Relaxed structures: amorphous Fe64Si16B15Hf5

A learned potential made each cell by melting and quenching, and DFT then relaxed it at 0 K.

A cell of the glass, with its volume free (B14Fe63Hf5Si16), relaxed in r2SCAN:
98
Lattice="10.372 0 0 0 10.372 0 0 0 10.372" pbc="T T T"
Fe 10.287 4.703 0.235
Hf 4.798 3.354 0.32
Fe 9.995 7.466 0.349
Fe 7.294 7.424 0.351
Fe 6.914 9.829 0.365
Fe 1.918 6.81 0.725
Si 4.798 8.145 0.669
Fe 9.395 10.283 0.767
Hf 7.842 2.522 0.907
Fe 2.447 9.204 0.985
B 5.686 1.019 1.116
Fe 3.065 1.355 1.271
Fe 0.68 1.86 1.29
Fe 1.973 4.029 1.373
Si 3.767 5.652 1.489
Si 8.649 5.799 1.535
Fe 6.221 5.558 1.629
Fe 8.686 8.403 2.265
Fe 4.552 9.983 2.274
Si 0.776 8.05 2.364
Fe 9.918 3.908 2.539
B 6.032 3.77 2.62
Fe 6.168 8.204 2.573
Fe 7.203 0.18 2.696
Fe 3.401 7.802 2.767
Fe 5.321 1.853 2.871
Fe 3.81 3.604 2.893
Fe 9.519 1.189 2.981
Fe 1.531 10.333 3.003
Fe 1.929 5.85 3.12
B 7.439 6.77 3.201
B 3.271 1.365 3.335
Fe 7.741 4.687 3.336
Fe 1.478 2.744 3.484
Si 7.517 2.365 3.602
Fe 4.912 5.65 3.623
Fe 9.593 6.63 3.933
B 6.073 9.6 4.142
Si 9.843 9.431 4.233
Si 0.553 4.782 4.626
Fe 1.3 8.026 4.614
B 2.145 1.132 4.679
Fe 7.793 8.445 4.661
Fe 9.289 3.092 4.848
Fe 5.92 3.745 4.794
Fe 5.561 7.589 4.806
Hf 3.705 9.696 4.84
Fe 3.013 4.521 4.983
Si 3.324 6.941 4.985
Fe 5.989 1.192 5.103
Fe 3.762 2.311 5.124
Fe 0.192 1.2 5.157
Si 7.283 5.873 5.173
Fe 8.259 0.638 5.349
B 1.401 9.978 5.279
Fe 1.343 3.185 6.111
Fe 4.873 5.451 6.242
Fe 5.854 9.445 6.224
Fe 9.607 7.562 6.258
Fe 9.321 4.964 6.408
B 4.49 0.991 6.595
Si 7.505 2.547 6.581
Fe 2.333 0.932 6.772
Fe 2.017 8.708 6.846
Fe 5.202 2.93 6.914
Fe 7.116 7.288 6.908
Fe 10.236 9.832 6.86
Hf 1.692 6.038 6.961
Fe 4.308 7.641 7.026
Si 7.909 9.49 7.099
Fe 7.126 4.854 7.37
Si 0.155 1.757 7.47
Fe 3.158 3.777 7.646
Si 3.914 9.779 7.824
Fe 6.147 0.652 7.913
B 5.671 6.305 7.999
B 3.894 5.862 8.13
Fe 0.627 4.077 8.332
B 5.178 4.553 8.374
Fe 9.229 6.144 8.539
Si 0.512 7.987 8.481
Fe 3.966 1.649 8.711
Fe 6.605 2.89 8.786
Si 8.755 3.734 8.783
B 7.196 6.772 8.827
Fe 5.86 8.491 8.778
Fe 8.356 0.819 8.92
Fe 8.654 8.573 9.03
Fe 3.082 7.806 9.148
Hf 1.502 0.08 9.262
B 0.826 6.094 9.359
Fe 10.159 2.152 9.648
Fe 2.654 5.11 9.597
Si 2.12 2.74 9.711
B 6.085 1.316 9.881
Fe 7.06 4.974 9.858
Fe 4.963 6.188 9.892
Fe 4.436 10.22 10.087

A cell of the glass, with its volume free (B16Fe65Hf5Si16), relaxed in r2SCAN:
102
Lattice="10.4628 0 0 0 10.4628 0 0 0 10.4628" pbc="T T T"
Fe 9.743 9.156 0.004
Fe 3.585 0.628 0.146
Fe 9.398 1.467 0.146
Fe 0.863 6.932 0.061
Fe 3.386 5.819 0.242
B 4.638 2.422 0.694
Fe 3.071 8.238 0.716
Si 1.343 1.236 0.846
Fe 1.51 4.43 0.905
B 4.12 4.053 0.965
Si 8.047 10.175 1.091
B 4.776 7.2 1.245
Fe 6.591 1.595 1.255
Fe 7.055 7.132 1.277
Hf 5.487 9.496 1.268
Fe 7.771 3.773 1.547
B 0.896 8.655 1.456
Fe 9.647 5.469 1.642
Fe 5.59 5.371 1.655
Fe 2.837 2.655 1.816
Fe 10.294 2.879 1.795
B 4.437 1.232 1.948
B 8.575 1.612 2.149
Fe 10.271 0.019 2.157
Fe 9.181 8.017 2.163
Fe 1.539 6.75 2.259
Si 3.271 5.044 2.602
Fe 5.133 3.174 2.7
Hf 2.754 9.984 2.727
Fe 4.157 7.488 3.23
Fe 1.025 4.305 3.314
B 6.753 4.327 3.282
Si 1.504 1.777 3.365
Si 6.7 8.23 3.436
Fe 7.75 10.357 3.411
B 3.727 1.823 3.524
Fe 7.657 6.138 3.485
Fe 5.373 0.67 3.589
Fe 0.605 8.504 3.645
Fe 7.301 2.34 3.688
Fe 8.986 4.17 3.787
Si 10.128 6.307 3.846
Fe 9.662 1.648 3.994
Fe 5.093 5.384 4.114
B 9.589 9.936 4.076
Fe 3.017 3.548 4.475
Fe 2.293 6.22 4.496
Fe 8.718 8.206 4.698
Fe 5.049 9.196 4.9
Fe 0.86 0.078 4.955
B 6.654 0.651 5.053
Fe 5.173 2.686 5.24
Fe 2.48 8.636 5.156
Si 0.91 2.703 5.398
Fe 6.955 4.307 5.42
B 4.037 7.218 5.467
Fe 6.199 7.022 5.603
Hf 3.246 0.836 5.667
Fe 0.474 4.971 5.705
B 7.195 2.132 5.751
Fe 9.092 3.137 5.934
Fe 8.646 6.038 5.889
Si 0.336 7.659 5.967
Si 4.009 4.928 6.055
Hf 8.712 0.255 6.265
B 8.813 8.187 6.72
Fe 5.74 0.676 6.889
Fe 2.269 6.518 6.876
B 4.52 6.76 7.106
Fe 0.927 1.286 7.172
Fe 2.277 3.455 7.191
Fe 4.122 8.828 7.166
Fe 6.692 8.837 7.204
Fe 1.714 9.438 7.443
Fe 6.139 5.316 7.481
Fe 6.925 2.717 7.615
Si 4.588 2.889 7.636
Si 8.403 4.547 7.791
Fe 10.423 5.835 7.864
Fe 7.946 6.899 8.094
B 8.58 9.137 8.163
Fe 3.241 0.873 8.297
Fe 9.335 2.341 8.263
Fe 3.836 5.181 8.303
Fe 10.369 8.099 8.324
Si 10.146 0.086 8.658
Fe 2.512 7.473 8.919
Si 5.381 9.903 8.934
Fe 7.646 0.432 9.086
Si 1.693 5.002 9.098
B 3.403 9.324 9.235
Fe 1.07 2.447 9.305
Fe 5.503 1.667 9.418
Hf 5.29 7.197 9.384
Fe 3.262 3.174 9.685
Si 7.628 2.881 9.833
Fe 5.49 4.099 9.805
Fe 7.463 8.558 9.844
Fe 9.824 4.255 9.915
Fe 7.456 5.348 10.046
Fe 1.517 9.696 10.084
Si 9.096 6.885 10.208

A cell of the glass, with its volume free (B14Fe63Hf5Si16), relaxed in r2SCAN:
98
Lattice="10.3682 0 0 0 10.3682 0 0 0 10.3682" pbc="T T T"
Fe 1.932 5.702 0.029
Hf 4.743 1.834 0.125
Si 0.152 2.115 0.139
B 9.933 8.558 0.102
Si 7.082 3.283 0.417
Fe 2.171 3.256 0.685
B 1.142 9.18 0.701
Fe 6.981 5.795 0.936
Si 10.281 4.809 1.007
Fe 4.255 4.944 1.103
Fe 8.019 8.17 1.233
Fe 7.108 0.365 1.373
Fe 1.868 0.81 1.375
Fe 0.556 7.271 1.516
Si 4.012 9.793 1.701
Fe 9.654 10.056 1.654
B 8.89 6.375 1.755
Fe 5.129 7.194 1.883
Si 8.594 2.049 2.115
Si 2.823 6.775 2.107
Fe 0.403 2.97 2.332
Fe 5.794 3.496 2.437
Si 3.531 2.87 2.542
Fe 8.058 4.343 2.517
Fe 1.846 4.791 2.716
B 6.04 5.488 2.83
Si 1.489 9.047 2.842
Fe 5.352 1.188 2.988
Fe 5.889 9.144 3.022
B 7.895 9.345 2.993
Fe 9.896 5.631 3.248
Fe 7.537 6.949 3.283
Si 0.691 0.873 3.439
Fe 9.595 8.161 3.386
Fe 3.082 0.507 3.68
Fe 4.039 5.263 3.685
Fe 3.609 8.339 3.655
B 6.866 0.232 4.112
Fe 8.94 0.3 4.194
Fe 7.195 2.458 4.163
Fe 1.378 7.014 4.236
Fe 9.643 2.534 4.344
Si 5.465 7.14 4.303
Fe 1.948 2.775 4.411
B 8.648 4.386 4.471
Fe 4.543 2.804 4.814
Fe 6.656 4.833 4.811
Fe 0.373 4.538 4.965
Fe 7.662 8.842 5.129
Fe 2.441 5.252 5.537
Fe 2.262 9.257 5.487
Fe 10.182 9.004 5.567
Hf 9.03 6.504 5.703
Fe 0.749 0.964 5.789
Hf 5.067 9.64 5.791
Fe 3.681 7.226 5.897
Si 3.089 1.164 6.007
Fe 7.1 1.133 6.144
B 0.329 2.898 6.126
B 6.288 3.074 6.056
Fe 8.56 3.335 6.328
Fe 6.46 6.976 6.255
Fe 1.16 7.319 6.723
Hf 4.697 4.82 6.784
Fe 2.265 3.225 6.893
Fe 0.13 4.688 7.249
Fe 9.043 0.064 7.267
Fe 4.708 2.179 7.318
Si 7.309 5.117 7.411
Si 7.182 8.817 7.534
Si 1.093 9.738 7.575
B 8.314 1.865 7.833
Fe 3.17 8.554 7.852
Fe 10.357 2.014 7.976
Fe 2.475 5.852 7.993
Fe 9.572 8.125 8.119
Fe 6.722 2.977 8.204
B 9.141 5.943 8.177
Fe 5.064 7.136 8.155
Si 4.281 0.183 8.317
Fe 6.622 0.617 8.456
B 0.458 6.223 8.571
Fe 2.255 1.621 9.021
Si 1.231 3.864 8.997
Fe 7.346 6.894 9.022
Fe 3.577 3.736 9.076
Fe 8.849 4.023 9.188
Fe 1.262 7.922 9.33
Fe 5.862 4.753 9.364
B 4.03 5.694 9.355
Fe 8.267 9.451 9.619
Fe 0.233 10.359 9.602
Fe 8.384 1.502 9.885
Fe 2.825 9.832 9.967
Fe 9.415 6.597 10.111
Hf 5.707 8.989 10.082
B 5.39 6.55 10.187
Fe 3.495 7.482 10.269

A cell of the glass, with its volume free (B16Fe65Hf5Si16), relaxed in r2SCAN:
102
Lattice="10.4723 0 0 0 10.4723 0 0 0 10.4723" pbc="T T T"
Fe 3.216 4.13 0.016
Fe 4.215 1.466 0.447
Fe 9.753 5.402 0.447
Fe 6.279 0.15 0.527
Fe 6.747 2.564 0.538
Si 4.325 9.473 0.503
B 5.005 3.555 0.731
Fe 1.544 6.595 0.678
Fe 7.818 9.001 0.748
B 9.677 10.044 0.656
Fe 9.975 7.913 0.852
Si 1.964 1.841 1.038
Si 9.041 3.065 0.962
Fe 7.365 4.799 1.098
Fe 5.897 7.156 1.471
Si 1.644 4.476 1.647
Fe 3.371 7.912 1.719
Fe 8.603 0.963 1.927
Fe 4.412 5.203 1.999
Fe 0.564 0.159 2.123
B 5.993 3.674 2.218
Fe 8.318 6.695 2.215
Fe 2.999 0.039 2.256
Fe 0.277 2.76 2.424
B 7.181 10.007 2.438
Fe 3.493 2.963 2.508
Si 6.164 1.478 2.553
Fe 1.095 8.307 2.671
Fe 5.204 9.689 2.74
Fe 9.13 9.227 2.764
Fe 0.019 5.866 2.952
Si 2.52 6.437 3.197
Fe 6.423 5.472 3.539
Hf 8.333 3.449 3.631
Fe 4.696 7.333 3.62
B 9.886 1.245 3.689
Fe 7.127 8.123 3.748
Fe 1.843 1.564 3.809
Fe 1.84 4.331 3.899
Fe 5.421 3.158 4.051
B 8.506 5.936 4.143
Fe 2.836 9.135 4.228
Si 0.41 9.932 4.393
Fe 4.284 0.998 4.461
Hf 7.653 0.374 4.631
B 3.288 3.017 4.654
Fe 9.456 7.796 4.72
Fe 3.992 5.135 4.763
Si 5.306 9.203 5.035
Si 0.356 3.066 5.052
Fe 1.368 6.662 5.175
Fe 10.037 5.238 5.511
B 5.793 4.59 5.684
Fe 5.87 6.741 5.69
Fe 10.147 1.096 5.895
Si 6.818 2.646 5.872
Fe 3.571 7.477 5.857
Fe 7.711 5.22 5.968
Fe 2.044 1.29 6.278
Fe 4.527 2.982 6.275
Fe 2.193 4.522 6.334
Fe 7.303 8.514 6.257
Fe 3.614 9.893 6.503
Fe 8.955 3.197 6.573
Fe 5.678 0.555 6.785
Hf 1.199 8.771 6.811
Si 9.164 9.686 6.776
B 0.618 6.191 7.128
Fe 9.309 7.345 7.085
B 2.279 6.61 7.152
Fe 7.969 1.101 7.416
Si 5.236 8.388 7.415
B 3.721 1.283 7.542
B 2.947 2.835 7.462
Fe 0.679 3.163 7.612
Hf 4.398 5.477 7.688
Fe 6.67 3.839 7.954
Fe 6.998 6.591 7.97
B 2.479 10.379 8.129
Fe 0.415 0.431 8.211
B 9.648 1.919 8.183
Fe 9.456 5.21 8.155
Fe 3.174 8.078 8.57
Fe 7.086 9.47 8.593
B 2.418 3.835 8.66
Fe 4.568 2.916 8.949
Fe 1.788 5.713 8.89
Fe 4.455 10.342 8.896
Si 6.311 1.412 8.979
Fe 9.476 9.2 9.143
Fe 2.345 1.745 9.15
Fe 8.674 3.25 9.208
Si 0.057 7.156 9.171
B 7.758 5.07 9.374
Fe 5.549 7.899 9.653
Fe 8.387 0.817 9.872
Fe 5.741 5.133 9.942
Fe 0.732 3.678 10.04
Si 3.788 6.44 10.318
Si 7.728 6.906 10.265
Hf 1.623 9.508 10.335
Fe 0.026 1.396 10.372
